Relaxed surfaces of Zr5N4 (C2/m)

Miller indices refer to the conventional cell with roughly a = 10.8 Å, b = 3.2 Å, c = 8.0 Å, beta = 119.8°. A slab's termination, or an adsorbate's site, needn't be the most stable one. Unless it was free, the lattice is the bulk crystal's, which may come from another functional.

A (31-2) slab (16 N and 20 Zr atoms), relaxed in r2SCAN:
36
Lattice="7.2321 0 0 -0.0521 7.2711 0 0 0 22.0437" pbc="T T F"
N 2.18 0.765 7.46
N 0.687 5.076 7.516
N 5.008 6.527 7.508
N 6.497 2.206 7.574
Zr 2.788 5.918 7.555
Zr 4.381 1.325 7.67
Zr 1.365 2.882 7.66
Zr 5.814 4.426 7.693
Zr -0.025 7.251 7.69
Zr 2.186 0.729 9.811
N 4.377 1.468 9.824
N 1.412 2.909 9.811
N 5.794 4.359 9.827
N 7.133 7.263 9.83
Zr 6.519 2.172 9.922
Zr 0.729 5.121 9.916
Zr 4.986 6.547 9.919
Zr 3.586 3.566 9.959
Zr 4.306 1.42 12.128
Zr 1.449 2.975 12.085
Zr 5.748 4.369 12.122
Zr -0.003 7.265 12.125
N 6.473 2.183 12.217
N 3.623 3.632 12.232
N 0.658 5.073 12.219
Zr 2.849 5.813 12.232
N 5.082 6.55 12.213
Zr 6.453 2.115 14.35
Zr 3.67 3.659 14.384
Zr 0.653 5.216 14.374
Zr 5.007 6.561 14.354
N 0.027 0.014 14.536
Zr 2.247 0.623 14.489
N 4.348 1.465 14.527
N 5.77 4.335 14.469
N 2.855 5.776 14.583

A (31-2) slab with H added as an adsorbate (1 H, 16 N and 20 Zr atoms), relaxed in r2SCAN with the first 18 atoms held:
37
Lattice="7.2321 0 0 -0.0521 7.2711 0 0 0 22.0437" pbc="T T F"
N 2.18 0.765 6.21
N 6.497 2.206 6.324
N 0.687 5.076 6.266
Zr 2.788 5.918 6.305
N 5.008 6.527 6.258
Zr 4.381 1.325 6.42
Zr 1.365 2.882 6.41
Zr 5.814 4.426 6.443
Zr -0.025 7.251 6.44
Zr 2.186 0.729 8.561
N 4.377 1.468 8.574
N 1.412 2.909 8.561
N 5.794 4.359 8.577
N 7.133 7.263 8.58
Zr 6.519 2.172 8.672
Zr 3.586 3.566 8.709
Zr 0.729 5.121 8.666
Zr 4.986 6.547 8.669
Zr 1.453 2.967 10.83
Zr 4.304 1.418 10.872
Zr 5.747 4.373 10.871
Zr 0.006 7.269 10.879
N 6.469 2.187 10.966
N 3.623 3.635 10.982
N 0.659 5.071 10.971
Zr 2.85 5.814 10.981
N 5.085 6.556 10.969
H 1.402 2.951 13.038
Zr 6.458 2.119 13.101
Zr 3.68 3.663 13.136
Zr 0.658 5.223 13.121
Zr 5.007 6.568 13.108
Zr 2.245 0.629 13.23
N 5.773 4.34 13.222
N 0.016 0.014 13.291
N 4.357 1.456 13.278
N 2.866 5.774 13.335

A (31-2) slab with H added as an adsorbate (1 H, 16 N and 20 Zr atoms), relaxed in r2SCAN with the first 18 atoms held:
37
Lattice="7.2321 0 0 -0.0521 7.2711 0 0 0 22.0437" pbc="T T F"
N 2.18 0.765 6.21
N 6.497 2.206 6.324
N 0.687 5.076 6.266
Zr 2.788 5.918 6.305
N 5.008 6.527 6.258
Zr 4.381 1.325 6.42
Zr 1.365 2.882 6.41
Zr 5.814 4.426 6.443
Zr -0.025 7.251 6.44
Zr 2.186 0.729 8.561
N 4.377 1.468 8.574
N 1.412 2.909 8.561
N 5.794 4.359 8.577
N 7.133 7.263 8.58
Zr 6.519 2.172 8.672
Zr 3.586 3.566 8.709
Zr 0.729 5.121 8.666
Zr 4.986 6.547 8.669
Zr 1.459 2.989 10.831
Zr 0.074 0.001 10.876
Zr 4.281 1.405 10.876
Zr 5.751 4.366 10.878
N 6.465 2.171 10.96
N 3.628 3.619 11.006
N 0.665 5.081 10.965
Zr 2.864 5.799 10.995
N 5.095 6.557 10.972
Zr 6.46 2.119 13.069
Zr 0.677 5.252 13.108
Zr 5.02 6.53 13.105
N 4.425 1.424 13.218
Zr 3.638 3.595 13.191
N 5.788 4.33 13.242
N 0.048 0.038 13.284
Zr 2.294 0.674 13.341
N 2.862 5.783 13.359
H 2.318 2.495 14.432
